Relaxed crystal structures

V3Si2N6 (R3m), relaxed in r2SCAN:
{"group": "R3m", "cell": {"a": 2.818, "c": 45.998}, "sites": [["V", "3a", 0, 0, 0], ["V", "3a", 0, 0, 0.0571], ["V", "3a", 0, 0, 0.9429], ["N", "3a", 0, 0, 0.3612], ["N", "3a", 0, 0, 0.3055], ["N", "3a", 0, 0, 0.4153], ["N", "3a", 0, 0, 0.2514], ["Si", "3a", 0, 0, 0.4531], ["Si", "3a", 0, 0, 0.2136], ["N", "3a", 0, 0, 0.7979], ["N", "3a", 0, 0, 0.5354]]}

V2Be3Si (P63/mmc), relaxed in r2SCAN:
{"group": "P6_3/mmc", "cell": {"a": 4.375, "c": 7.323}, "sites": [["V", "4f", "1/3", "2/3", 0.0619], ["Si", "2a", 0, 0, 0], ["Be", "6h", 0.8256, 0.6512, 0.25]]}

V3Be7Si2 (R3m), relaxed in r2SCAN:
{"group": "R3m", "cell": {"a": 4.361, "c": 21.578}, "sites": [["V", "3a", 0, 0, 0], ["V", "3a", 0, 0, 0.1477], ["V", "3a", 0, 0, 0.8529], ["Si", "3a", 0, 0, 0.4993], ["Si", "3a", 0, 0, 0.3344], ["Be", "3a", 0, 0, 0.6655], ["Be", "9b", 0.5067, 0.4933, 0.0825], ["Be", "9b", 0.4981, 0.5019, 0.9174]]}

VBeSi (P63/mmc), relaxed in r2SCAN:
{"group": "P6_3/mmc", "cell": {"a": 3.864, "c": 5.255}, "sites": [["V", "2a", 0, 0, 0], ["Be", "2c", "1/3", "2/3", 0.25], ["Si", "2d", "1/3", "2/3", 0.75]]}
